Relaxed structures from a DFT study of an O vacancy holding one H in amorphous In-Si oxide (In:Si = 5:1)

They can include metastable forms and reference structures, such as a clean host or a free molecule. Learned potentials proposed many of the starting structures, and made any amorphous part.

A periodic cell (HIn50O94Si10, charge +1), relaxed in r2SCAN:
155
Lattice="12.7055 0 0 0 12.7055 0 0 0 12.7055" pbc="T T T"
O 1.486 6.694 0.112
O 10.741 12.072 0.114
O 3.29 4.039 0.219
In 8.482 3.091 0.298
In 4.368 8.979 0.307
O 4.691 12.53 0.331
O 4.74 6.813 0.4
O 7.966 7.624 0.4
O 12.652 9.409 0.44
In 5.322 3.978 0.56
O 0.171 3.71 0.693
In 12.231 7.245 0.748
Si 11.791 0.206 1.045
O 10.357 6.029 1.032
In 1.817 4.779 1.43
O 7.067 4.865 1.414
O 2.967 10.331 1.362
In 2.7 12.553 1.442
O 9.941 9.969 1.559
O 0.251 11.917 1.619
O 7.913 0.37 1.733
In 5.936 0.972 1.657
In 6.38 6.867 1.863
In 9.407 7.993 2.039
O 9.534 3.247 2.067
O 0.294 5.901 2.27
O 5.159 8.656 2.251
O 11.147 0.904 2.382
O 1.894 1.581 2.389
O 5.356 2.885 2.429
In 11.254 4.525 2.388
In 11.966 10.172 2.487
O 11.457 8.119 2.57
O 4.285 0.324 2.866
In 9.179 1.389 3.121
O 2.901 4.393 3.194
O 7.725 7.809 3.218
In 3.236 9.264 3.189
In 3.536 2.405 3.402
O 1.153 9.225 3.401
In 6.997 4.185 3.471
In 0.208 1.585 3.693
O 5.603 5.844 3.735
O 12.3 3.491 3.926
In 0.075 7.181 3.923
In 6.447 9.295 3.943
O 7.659 2.397 4.14
O 10.977 5.948 4.08
O 4.637 10.298 4.384
O 8.454 5.508 4.531
O 11.693 10.776 4.469
In 3.404 5.795 4.606
O 7.876 10.539 4.589
H 0.261 0.199 4.656
O 3.355 7.835 4.721
O 9.164 0.06 4.789
In 4.398 12.329 4.904
O 6.469 0.111 5.079
Si 9.902 5.671 5.247
O 1.254 5.992 5.224
O 2.406 11.774 5.204
O 4.22 1.808 5.299
In 0.888 10.294 5.267
Si 7.83 11.949 5.306
In 6.803 6.413 5.492
O 12.477 8.396 5.598
O 6.062 8.313 5.798
In 10.939 12.115 5.811
In 6.391 2.143 5.879
O 6.515 4.294 5.911
In 0.038 4.294 6
O 10.429 4.332 6.009
O 1.409 2.65 6.218
O 9.838 6.912 6.338
In 4.202 9.161 6.254
O 11.207 1.312 6.401
O 3.649 4.993 6.524
In 10.846 8.774 6.778
O 2.202 9.431 6.872
O 0.343 11.851 6.931
In 1.046 7.373 6.976
O 4.531 11.395 6.999
O 7.952 11.783 6.956
In 3.308 2.677 7.137
O 8.159 1.69 7.226
In 10.011 2.767 7.29
O 10.547 10.751 7.369
In 2.477 11.699 7.373
In 0.285 1.358 7.598
O 12.681 5.728 7.636
O 7.245 6.54 7.569
O 5.311 2.594 7.697
O 12.022 3.187 7.989
In 6.407 4.377 8.028
Si 8.021 0.297 8.077
Si 3.521 5.55 8.061
O 2.729 6.971 8.161
O 12.592 8.821 8.199
O 2.37 0.948 8.307
O 4.583 9.091 8.444
O 8.647 4.531 8.496
In 9.161 6.555 8.465
O 9.851 8.499 8.615
O 5.005 5.834 8.676
In 5.612 11.052 8.747
O 6.573 0.254 8.823
O 2.918 4.202 8.787
In 6.167 7.742 8.832
In 12.447 11.01 8.774
O 9.183 12.563 9.133
In 9.25 10.448 9.223
O 7.161 9.714 9.312
O 1.866 10.943 9.346
O 12.295 0.354 9.429
O 9.68 2.513 9.397
In 12.273 4.633 9.423
In 2.646 8.928 9.359
O 7.067 3.185 9.807
Si 8.621 3.623 9.868
O 10.775 6.056 9.873
In 11.646 8.025 9.879
O 8.125 7.159 10.304
O 11.262 10.206 10.277
In 2.56 0.479 10.421
O 1.035 7.763 10.4
In 6.075 1.557 10.509
O 4.53 11.74 10.465
In 10.817 1.225 10.559
O 4.092 1.933 10.613
In 3.061 3.754 10.845
O 1.139 5.092 10.754
O 3.296 6.419 10.887
O 5.566 7.711 10.883
O 11.797 3.146 10.989
Si 1.704 6.533 11.223
O 1.561 2.328 11.331
O 8.898 4.317 11.329
O 5.347 4.908 11.346
In 7.404 8.854 11.433
O 3.047 9.194 11.445
Si 4.813 6.409 11.507
O 8.797 10.457 11.481
O 6.787 12.514 11.531
In 9.376 6.34 11.816
Si 5.41 11.704 11.841
O 9.239 1.456 11.904
O 10.88 7.876 11.874
Si 0.185 2.713 12.113
O 1.98 12.273 12.168
In 10.72 9.984 12.309
O 5.892 10.204 12.298
In 1.577 10.29 12.363
In 8.604 12.304 12.602
O 12.299 1.281 12.654
O 6.51 2.335 12.654

A periodic cell (HIn50O94Si10, charge +1), relaxed in HSE06:
155
Lattice="12.7055 0 0 0 12.7055 0 0 0 12.7055" pbc="T T T"
O 1.457 6.667 0.107
O 10.735 12.06 0.111
O 3.304 4.082 0.215
In 8.514 3.044 0.274
In 4.376 9.011 0.33
O 4.726 12.525 0.336
O 4.768 6.871 0.381
O 7.973 7.64 0.413
O 12.654 9.408 0.438
In 5.338 3.985 0.544
O 0.194 3.685 0.693
In 12.225 7.245 0.76
Si 11.785 0.197 1.028
O 10.363 6.03 1.041
In 1.81 4.777 1.43
O 7.029 4.903 1.433
O 2.974 10.347 1.39
In 2.75 12.558 1.44
O 9.965 9.966 1.548
O 0.235 11.909 1.606
O 7.928 0.4 1.7
In 5.952 0.987 1.653
In 6.376 6.888 1.877
O 9.534 3.245 2.044
In 9.395 8.023 2.038
O 0.283 5.896 2.272
O 5.149 8.663 2.267
O 11.145 0.916 2.355
O 1.923 1.558 2.39
O 5.347 2.885 2.4
In 11.241 4.538 2.41
In 11.966 10.167 2.483
O 11.446 8.118 2.573
O 4.314 0.327 2.865
In 9.168 1.402 3.111
O 2.898 4.39 3.19
O 7.72 7.835 3.209
In 3.23 9.259 3.204
In 3.552 2.409 3.392
O 1.155 9.222 3.404
In 6.994 4.21 3.459
In 0.202 1.577 3.628
O 5.613 5.842 3.764
O 12.296 3.477 3.92
In 0.049 7.179 3.928
In 6.427 9.285 3.966
O 7.642 2.423 4.12
O 10.962 5.936 4.099
O 4.62 10.297 4.397
O 11.724 10.821 4.444
O 7.828 10.584 4.536
O 8.443 5.517 4.566
In 3.382 5.787 4.608
H 0.265 0.269 4.691
O 3.379 7.816 4.7
O 9.156 0.07 4.766
In 4.388 12.333 4.907
O 6.453 0.143 5.084
O 1.239 6.001 5.208
O 2.407 11.786 5.225
O 4.212 1.822 5.29
Si 9.896 5.659 5.274
In 0.887 10.303 5.257
Si 7.811 11.975 5.28
In 6.787 6.401 5.526
O 12.459 8.399 5.594
O 6.039 8.304 5.805
In 10.92 12.096 5.808
In 6.383 2.165 5.875
In 0.049 4.282 5.993
O 6.519 4.3 5.96
O 10.426 4.311 6.016
In 4.18 9.158 6.247
O 1.405 2.655 6.277
O 11.188 1.268 6.444
O 9.854 6.887 6.374
O 3.615 4.987 6.52
In 10.85 8.744 6.801
O 2.181 9.414 6.809
O 0.341 11.836 6.941
O 7.946 11.788 6.922
In 1.042 7.374 6.966
O 4.518 11.385 7.009
In 3.305 2.669 7.146
O 8.155 1.688 7.221
In 10.015 2.746 7.291
O 10.542 10.721 7.346
In 2.468 11.677 7.381
In 0.277 1.341 7.603
O 0.025 5.692 7.616
O 7.252 6.585 7.587
O 5.3 2.591 7.689
O 12.008 3.165 8.008
Si 8.013 0.288 8.054
In 6.391 4.366 8.055
Si 3.511 5.548 8.053
O 2.719 6.967 8.16
O 12.576 8.787 8.2
O 2.366 0.919 8.332
O 4.551 9.096 8.442
O 8.604 4.555 8.525
In 9.147 6.563 8.502
O 5.004 5.842 8.638
O 9.847 8.499 8.629
In 5.603 11.051 8.743
O 6.573 0.242 8.811
O 2.949 4.198 8.801
In 6.135 7.766 8.798
In 12.448 10.988 8.768
O 9.17 12.541 9.102
In 9.248 10.441 9.218
O 7.149 9.714 9.299
O 1.856 10.882 9.319
O 12.277 0.334 9.418
O 9.666 2.528 9.391
In 12.288 4.634 9.404
In 2.655 8.904 9.411
O 7.061 3.176 9.825
Si 8.609 3.632 9.876
O 10.8 6.052 9.852
In 11.643 8.018 9.888
O 11.261 10.194 10.268
In 2.582 0.501 10.437
O 8.174 7.162 10.352
O 1.034 7.756 10.407
In 10.834 1.252 10.528
In 6.081 1.541 10.497
O 4.548 11.745 10.467
O 4.111 1.94 10.635
O 1.161 5.086 10.731
O 5.589 7.704 10.842
In 3.07 3.757 10.855
O 3.296 6.461 10.895
O 11.823 3.141 10.982
Si 1.701 6.525 11.223
O 1.58 2.323 11.337
O 8.901 4.312 11.34
O 5.334 4.932 11.346
In 7.413 8.84 11.427
Si 4.816 6.436 11.501
O 3.039 9.21 11.487
O 8.8 10.447 11.477
O 6.799 12.519 11.528
In 9.384 6.337 11.849
Si 5.43 11.703 11.837
O 9.267 1.433 11.877
O 10.895 7.867 11.881
Si 0.2 2.7 12.112
O 2.025 12.269 12.172
In 10.726 9.976 12.299
O 5.899 10.2 12.287
In 1.581 10.305 12.409
O 12.305 1.265 12.636
In 8.617 12.299 12.583
O 6.534 2.35 12.654

A periodic cell (In50O95Si10), relaxed in r2SCAN:
155
Lattice="12.7055 0 0 0 12.7055 0 0 0 12.7055" pbc="T T T"
O 6.655 2.419 0.242
O 1.355 6.661 0.158
In 8.571 3.216 0.336
O 3.31 4.076 0.277
In 4.426 9.073 0.277
O 4.777 12.654 0.349
O 7.871 7.661 0.363
O 4.725 6.874 0.49
O 12.622 9.334 0.514
In 5.363 4 0.611
O 0.275 3.662 0.779
O 10.559 5.635 0.821
Si 11.794 0.173 0.917
In 12.009 7.196 0.88
O 2.973 10.334 1.385
O 0.287 11.876 1.387
In 1.84 4.895 1.45
O 7.096 4.944 1.49
In 2.837 12.533 1.463
O 7.923 0.241 1.686
In 6.024 1.095 1.802
O 10.141 10.404 1.827
In 6.559 6.969 1.877
O 9.602 3.195 2.123
O 5.194 8.718 2.236
O 11.186 0.808 2.3
In 11.373 4.365 2.403
O 0.275 5.921 2.365
O 5.216 2.993 2.525
In 12.192 10.265 2.538
O 1.834 1.272 2.691
O 11.354 8.229 2.728
O 4.364 0.351 2.921
In 9.189 1.329 2.992
In 3.22 9.2 3.156
O 2.802 4.373 3.26
In 9.412 9.153 3.297
O 7.735 7.934 3.432
In 3.433 2.385 3.487
In 6.937 4.187 3.512
O 1.176 9.334 3.486
In 0.059 1.144 3.841
O 5.649 5.924 3.803
O 7.51 2.27 3.943
O 12.317 3.17 3.973
In 12.683 7.193 4.009
In 6.239 9.303 3.999
O 7.72 10.676 4.117
O 11.081 5.744 4.179
O 12.331 11.737 4.249
O 4.463 10.305 4.439
O 9.178 0.039 4.639
O 8.486 5.45 4.557
In 3.399 5.773 4.632
O 3.416 7.809 4.7
In 4.372 12.343 4.963
O 6.453 0.06 5.143
O 10.216 9.876 5.065
Si 7.845 11.929 5.109
O 1.25 5.992 5.231
Si 9.934 5.528 5.299
O 4.267 1.837 5.369
In 0.981 10.403 5.354
O 2.384 12.018 5.361
In 6.901 6.501 5.466
O 12.565 8.499 5.642
In 6.424 2.106 5.846
In 10.795 11.829 5.79
In 0.068 4.176 5.902
O 6.537 4.214 5.905
O 6.078 8.386 5.891
O 10.401 4.149 6.024
O 11.326 1.111 6.187
O 1.441 2.536 6.207
In 4.171 9.099 6.33
O 9.917 6.767 6.388
O 3.661 4.926 6.535
O 8.164 11.623 6.713
In 10.789 8.79 6.762
O 2.215 9.431 6.917
In 0.978 7.316 7.023
O 4.533 11.27 7.037
O 0.419 11.765 7.04
O 8.219 1.547 7.125
In 3.315 2.644 7.176
In 10.105 2.542 7.259
O 7.268 6.513 7.543
In 2.529 11.653 7.514
In 0.317 1.216 7.569
O 0.041 5.542 7.575
O 10.685 10.792 7.626
O 5.359 2.52 7.817
Si 8.06 0.098 7.883
O 12.038 3.014 8.005
In 6.473 4.388 8.01
Si 3.53 5.512 8.064
O 2.714 6.918 8.158
O 12.568 8.712 8.255
O 6.534 0.033 8.444
O 2.419 0.93 8.367
O 8.626 4.487 8.516
In 9.2 6.496 8.499
O 4.572 8.972 8.529
O 9.82 8.472 8.614
O 5.02 5.796 8.672
O 2.95 4.164 8.805
In 5.568 10.887 8.81
In 6.224 7.653 8.921
In 12.458 10.942 8.873
O 9.076 12.477 9.088
In 9.311 10.4 9.326
O 9.696 2.454 9.382
In 12.283 4.572 9.387
In 2.621 8.847 9.438
O 7.179 9.663 9.353
O 1.859 10.858 9.434
O 12.343 0.327 9.479
In 5.865 1.49 9.805
O 7.066 3.125 9.845
O 10.832 6.037 9.839
Si 8.623 3.557 9.878
In 11.598 8.008 9.969
O 8.073 7.121 10.295
O 11.279 10.141 10.415
O 4.521 11.878 10.402
In 2.53 0.555 10.481
O 1.003 7.74 10.453
In 10.91 1.265 10.618
O 4.102 1.977 10.64
O 1.157 5.065 10.746
In 3.116 3.815 10.895
O 5.509 7.75 10.947
O 11.847 3.196 11.016
O 3.258 6.44 10.975
O 6.757 0.008 11.3
O 8.891 4.339 11.293
Si 1.646 6.509 11.285
O 1.611 2.369 11.369
O 5.327 4.963 11.403
In 7.378 8.88 11.454
O 3.003 9.212 11.508
Si 4.774 6.455 11.613
O 8.771 10.487 11.559
Si 5.434 11.898 11.782
O 9.332 1.579 11.939
In 9.264 6.354 11.97
O 10.73 7.902 11.956
Si 0.236 2.759 12.142
O 5.881 10.361 12.204
O 2.095 12.264 12.199
In 1.51 10.313 12.412
In 8.533 12.456 12.445
In 10.641 9.977 12.488
O 12.33 1.308 12.602
O 10.748 12.127 12.609

A periodic cell (In50O95Si10), relaxed in HSE06:
155
Lattice="12.7055 0 0 0 12.7055 0 0 0 12.7055" pbc="T T T"
O 6.653 2.458 0.236
O 1.338 6.636 0.157
In 8.591 3.147 0.295
O 3.316 4.108 0.278
In 4.438 9.091 0.3
O 4.777 12.637 0.335
O 7.873 7.673 0.356
O 4.748 6.921 0.464
O 12.642 9.357 0.503
In 5.365 4.029 0.615
O 0.27 3.638 0.781
O 10.567 5.651 0.831
Si 11.775 0.172 0.905
In 12.022 7.197 0.885
O 2.987 10.339 1.392
O 0.276 11.91 1.407
In 1.823 4.871 1.456
O 7.044 4.994 1.516
In 2.848 12.526 1.459
O 7.922 0.296 1.659
In 6.004 1.09 1.74
O 10.172 10.375 1.815
In 6.572 7.009 1.87
O 9.588 3.193 2.088
O 11.156 0.826 2.272
O 5.192 8.717 2.256
In 11.35 4.368 2.406
O 0.263 5.901 2.367
O 5.236 2.971 2.505
In 12.212 10.27 2.526
O 1.87 1.274 2.68
O 11.389 8.232 2.722
O 4.378 0.346 2.906
In 9.161 1.357 3.004
O 2.82 4.366 3.25
In 3.227 9.22 3.176
In 9.431 9.161 3.288
O 7.754 7.973 3.381
In 3.465 2.385 3.48
In 6.933 4.212 3.495
O 1.196 9.413 3.488
In 0.064 1.134 3.741
O 5.635 5.898 3.852
O 7.55 2.347 4.008
O 12.305 3.143 3.972
In 12.639 7.155 4.019
In 6.255 9.28 4.022
O 7.692 10.693 4.128
O 11.029 5.733 4.16
O 12.324 11.773 4.251
O 4.487 10.302 4.448
O 9.163 0.047 4.625
O 8.453 5.463 4.61
In 3.377 5.772 4.63
O 3.4 7.801 4.681
In 4.381 12.345 4.956
O 6.448 0.097 5.142
O 10.217 9.874 5.054
Si 7.827 11.95 5.105
O 1.226 5.977 5.21
Si 9.917 5.524 5.318
O 4.268 1.851 5.368
In 0.984 10.426 5.35
O 2.412 12.014 5.374
In 6.834 6.431 5.539
O 12.567 8.487 5.624
In 10.78 11.832 5.777
In 6.423 2.134 5.863
In 0.079 4.15 5.911
O 6.042 8.341 5.884
O 10.403 4.147 6.033
O 6.517 4.23 5.994
O 11.276 1.081 6.271
O 1.435 2.532 6.262
In 4.157 9.103 6.318
O 9.946 6.756 6.407
O 3.621 4.927 6.532
In 10.796 8.786 6.75
O 8.148 11.638 6.703
O 2.209 9.432 6.874
In 0.972 7.31 7.01
O 4.532 11.264 7.046
O 0.437 11.762 7.042
O 8.203 1.554 7.139
In 3.309 2.632 7.191
In 10.099 2.538 7.263
In 2.532 11.641 7.519
In 0.3 1.202 7.58
O 0.098 5.507 7.562
O 7.276 6.546 7.582
O 10.697 10.781 7.602
O 5.342 2.509 7.838
Si 8.053 0.1 7.881
O 12.025 3.001 8.03
In 6.449 4.376 8.075
Si 3.514 5.51 8.059
O 2.699 6.917 8.155
O 12.557 8.684 8.237
O 2.415 0.906 8.393
O 6.537 0.029 8.464
In 9.2 6.511 8.519
O 4.556 8.977 8.52
O 8.587 4.519 8.555
O 5.009 5.807 8.643
O 9.821 8.481 8.597
O 2.972 4.161 8.819
In 5.569 10.884 8.801
In 6.205 7.678 8.899
In 12.46 10.924 8.853
O 9.074 12.457 9.068
O 7.172 9.662 9.345
In 9.321 10.394 9.309
O 9.681 2.474 9.378
In 12.303 4.574 9.371
O 1.85 10.805 9.414
O 12.325 0.306 9.469
In 2.634 8.827 9.461
In 5.864 1.483 9.808
O 10.865 6.041 9.794
O 7.063 3.116 9.869
Si 8.614 3.571 9.89
In 11.601 8.004 9.959
O 8.133 7.137 10.331
O 11.277 10.127 10.393
O 4.54 11.868 10.399
In 2.546 0.568 10.498
O 1.004 7.739 10.463
In 10.92 1.289 10.577
O 4.11 1.976 10.651
O 1.175 5.063 10.735
In 3.119 3.812 10.906
O 5.537 7.734 10.908
O 11.867 3.194 11.005
O 3.256 6.473 10.979
O 6.764 0.007 11.322
O 8.897 4.336 11.311
Si 1.645 6.505 11.287
O 1.621 2.364 11.389
O 5.306 4.974 11.404
In 7.393 8.871 11.439
O 3.025 9.213 11.521
Si 4.775 6.474 11.599
O 8.783 10.474 11.553
Si 5.446 11.883 11.775
O 9.347 1.538 11.903
In 9.269 6.366 12.003
O 10.763 7.893 11.959
Si 0.235 2.747 12.14
O 5.889 10.351 12.202
O 2.105 12.254 12.197
In 1.539 10.305 12.411
In 8.549 12.431 12.438
In 10.659 9.965 12.471
O 12.31 1.299 12.581
O 10.742 12.102 12.616

A periodic cell (In50O95Si10), relaxed in r2SCAN:
155
Lattice="12.7055 0 0 0 12.7055 0 0 0 12.7055" pbc="T T T"
O 1.461 6.642 0.237
In 8.478 3.147 0.314
O 3.288 4.01 0.284
In 4.335 8.929 0.297
O 4.796 6.777 0.422
O 7.904 7.597 0.386
O 4.719 12.494 0.381
In 5.324 3.989 0.597
O 12.637 9.359 0.563
O 0.275 3.672 0.764
O 10.614 5.654 0.836
In 12.069 7.207 0.899
Si 11.798 0.198 0.974
O 7.119 4.828 1.406
O 2.912 10.273 1.398
In 1.834 4.873 1.473
O 0.294 11.913 1.465
In 2.705 12.497 1.503
O 7.896 0.351 1.737
In 5.931 1.007 1.68
O 10.093 10.444 1.783
In 6.57 6.915 1.86
O 9.558 3.186 2.08
O 11.15 0.81 2.35
O 5.098 8.62 2.255
In 11.352 4.378 2.396
O 0.285 5.942 2.406
O 5.292 2.906 2.471
In 12.156 10.291 2.57
O 1.784 1.316 2.71
O 11.324 8.268 2.727
O 4.291 0.337 2.883
In 9.173 1.378 3.093
O 2.861 4.381 3.243
In 3.166 9.182 3.187
In 9.355 9.178 3.222
In 3.446 2.379 3.446
O 7.707 7.974 3.37
In 6.981 4.193 3.484
O 1.115 9.313 3.554
O 5.699 5.915 3.702
In 0.045 1.194 3.919
O 12.272 3.218 3.977
In 12.637 7.242 4.036
In 6.19 9.274 3.981
O 7.633 2.389 4.131
O 11.055 5.783 4.177
O 7.631 10.684 4.215
O 12.314 11.753 4.265
O 4.433 10.315 4.431
O 8.466 5.504 4.509
O 9.123 0.03 4.718
In 3.313 5.786 4.651
O 3.39 7.809 4.742
In 4.363 12.373 4.94
O 10.181 9.933 4.965
O 6.417 0.147 5.114
O 1.189 6.024 5.25
Si 7.764 11.953 5.189
O 4.238 1.867 5.32
Si 9.894 5.555 5.277
O 2.367 12.071 5.335
In 0.957 10.449 5.383
In 6.844 6.455 5.496
O 12.485 8.523 5.748
In 10.784 11.87 5.786
In 6.387 2.18 5.885
In 0.015 4.203 5.932
O 6.506 4.335 5.921
O 6.039 8.355 5.881
O 10.355 4.184 6.019
O 11.342 1.161 6.124
O 1.412 2.573 6.188
In 4.169 9.155 6.339
O 9.851 6.79 6.371
O 3.585 4.958 6.539
In 10.61 8.809 6.629
O 7.984 11.675 6.821
O 2.226 9.538 6.881
In 0.945 7.333 7.045
O 4.566 11.362 7.026
O 0.407 11.823 7.041
O 8.202 1.575 7.175
In 10.08 2.555 7.234
In 3.308 2.669 7.157
In 2.546 11.741 7.482
In 0.31 1.265 7.581
O 12.688 5.593 7.613
O 7.27 6.581 7.584
O 10.681 10.762 7.573
O 5.33 2.613 7.713
Si 7.997 0.169 8
O 12.017 3.067 7.963
In 6.426 4.395 8.046
Si 3.485 5.536 8.074
O 2.677 6.95 8.165
O 2.396 0.995 8.357
O 8.604 4.531 8.522
In 9.195 6.528 8.532
O 0.249 8.829 8.482
O 4.502 9.069 8.528
O 4.984 5.838 8.645
O 9.958 8.47 8.587
O 6.544 0.178 8.733
O 2.916 4.187 8.82
In 6.131 7.739 8.832
In 5.587 10.981 8.809
In 12.462 10.998 8.869
O 9.116 12.479 9.102
O 7.18 9.676 9.341
In 9.314 10.393 9.33
O 12.257 0.36 9.442
O 9.717 2.495 9.373
In 12.28 4.57 9.419
In 2.439 8.919 9.373
O 1.898 11.05 9.457
O 7.09 3.11 9.801
Si 8.634 3.587 9.862
O 10.846 6.047 9.866
In 11.668 8.011 9.967
O 8.197 7.155 10.341
O 11.283 10.156 10.396
In 2.585 0.455 10.465
In 6.093 1.498 10.483
O 4.546 11.751 10.499
In 10.847 1.251 10.63
O 4.123 1.909 10.64
O 0.983 7.707 10.616
O 1.148 5.03 10.817
In 3.109 3.74 10.886
O 5.565 7.658 10.874
O 11.838 3.168 11.014
O 3.27 6.401 10.967
O 8.891 4.311 11.31
O 5.3 4.861 11.334
Si 1.679 6.464 11.35
O 1.6 2.312 11.355
Si 4.807 6.378 11.529
In 7.394 8.805 11.462
O 3.005 9.21 11.454
O 6.8 12.481 11.528
O 8.794 10.423 11.587
O 9.217 1.493 11.91
Si 5.42 11.683 11.877
In 9.343 6.333 11.973
O 10.811 7.892 11.967
Si 0.242 2.747 12.136
O 2.04 12.251 12.22
O 5.865 10.166 12.306
In 1.522 10.279 12.392
In 10.684 9.949 12.471
O 12.302 1.329 12.648
O 10.793 12.119 12.636
In 8.622 12.331 12.611
O 6.505 2.334 12.687

A periodic cell (HIn50O94Si10, charge +1), relaxed in r2SCAN:
155
Lattice="12.7055 0 0 0 12.7055 0 0 0 12.7055" pbc="T T T"
O 6.628 2.396 0.207
O 1.382 6.677 0.151
In 8.536 3.217 0.339
O 3.313 4.057 0.271
O 7.897 7.632 0.322
In 4.453 9.031 0.269
O 4.716 12.619 0.324
O 12.677 9.35 0.425
O 4.752 6.855 0.481
In 5.36 3.993 0.608
O 0.265 3.644 0.788
O 10.579 5.622 0.767
In 12.039 7.161 0.833
Si 11.771 0.18 0.946
O 2.97 10.277 1.326
In 1.848 4.864 1.447
In 2.773 12.503 1.449
O 7.098 4.929 1.475
O 0.265 11.943 1.544
O 7.887 0.209 1.711
In 5.973 1.039 1.732
O 10.225 10.399 1.814
In 6.619 6.97 1.862
O 9.527 3.23 2.146
O 5.235 8.71 2.239
O 11.128 0.878 2.276
O 0.287 5.896 2.34
In 11.326 4.374 2.358
In 12.276 10.146 2.396
O 5.269 2.949 2.516
O 1.874 1.385 2.574
O 11.44 8.194 2.699
O 4.327 0.305 2.908
In 9.146 1.345 3.003
In 3.26 9.251 3.149
O 2.846 4.375 3.244
O 7.847 7.984 3.35
In 9.511 9.219 3.335
In 3.485 2.386 3.465
In 6.961 4.17 3.484
O 1.227 9.631 3.521
In 0.109 1.34 3.7
O 5.649 5.912 3.784
O 7.548 2.299 4.04
O 12.294 3.285 3.967
In 12.647 7.058 4.021
In 6.325 9.27 3.992
O 10.972 5.775 4.076
O 7.875 10.57 4.301
O 4.553 10.286 4.44
H 12.471 12.451 4.44
O 9.209 0.047 4.648
O 8.43 5.448 4.579
In 3.389 5.787 4.618
O 3.298 7.84 4.69
O 10.725 10.082 4.896
In 4.378 12.319 4.957
O 6.479 0.019 5.116
Si 7.89 11.935 5.154
Si 9.897 5.574 5.262
O 1.232 5.909 5.259
O 4.258 1.8 5.366
O 2.392 11.907 5.375
In 6.812 6.393 5.524
In 1.008 10.273 5.471
O 12.641 8.39 5.623
In 6.417 2.085 5.869
O 6.064 8.314 5.853
In 10.813 11.956 5.908
In 0.031 4.166 5.986
O 6.496 4.204 5.953
O 10.409 4.233 6.035
O 1.406 2.526 6.226
O 9.917 6.855 6.308
In 4.202 9.106 6.315
O 11.201 1.171 6.43
O 3.664 4.931 6.521
In 10.864 8.825 6.728
O 8.217 11.677 6.759
O 0.334 11.716 6.945
In 1 7.253 7.047
O 2.262 9.397 7.013
O 4.532 11.281 7.044
O 8.183 1.59 7.185
In 3.299 2.633 7.167
In 10.032 2.676 7.338
In 2.523 11.68 7.517
In 0.274 1.267 7.621
O 12.677 5.582 7.631
O 7.285 6.471 7.566
O 10.644 10.77 7.628
O 5.329 2.486 7.828
Si 8.081 0.136 7.941
O 12.024 3.089 8.032
In 6.468 4.349 8.047
Si 3.546 5.492 8.06
O 2.731 6.897 8.164
O 12.584 8.732 8.22
O 2.369 0.927 8.367
O 6.551 0.027 8.484
O 8.686 4.456 8.508
In 9.223 6.497 8.463
O 4.621 8.956 8.496
O 9.854 8.462 8.565
O 5.029 5.775 8.675
O 2.944 4.151 8.794
In 5.58 10.881 8.807
In 6.249 7.633 8.926
In 12.443 10.95 8.863
O 9.098 12.483 9.138
O 7.196 9.663 9.348
In 9.293 10.382 9.316
O 9.683 2.428 9.444
In 12.266 4.587 9.45
In 2.644 8.846 9.356
O 1.834 10.869 9.428
O 12.345 0.318 9.485
In 5.855 1.485 9.828
O 7.061 3.133 9.829
Si 8.623 3.554 9.897
O 10.805 6.048 9.881
In 11.613 8.011 9.94
O 8.097 7.133 10.256
O 1.025 7.757 10.438
O 11.268 10.135 10.388
O 4.504 11.855 10.391
In 2.504 0.554 10.493
O 4.081 1.962 10.638
In 10.897 1.226 10.653
O 1.155 5.078 10.758
In 3.113 3.813 10.889
O 5.535 7.723 10.939
O 11.831 3.172 11.039
O 3.275 6.411 10.969
O 6.733 0.001 11.322
O 8.866 4.34 11.304
Si 1.668 6.522 11.275
O 1.602 2.37 11.363
O 5.337 4.936 11.394
In 7.386 8.873 11.447
O 3.098 9.181 11.417
Si 4.794 6.432 11.603
O 8.77 10.487 11.568
Si 5.412 11.87 11.771
In 9.297 6.356 11.915
O 10.764 7.91 11.944
O 9.336 1.563 11.996
Si 0.231 2.739 12.153
O 5.885 10.346 12.199
O 2.014 12.238 12.19
In 1.581 10.245 12.258
In 10.649 9.977 12.449
In 8.516 12.444 12.459
O 12.354 1.278 12.614
O 10.767 12.115 12.608
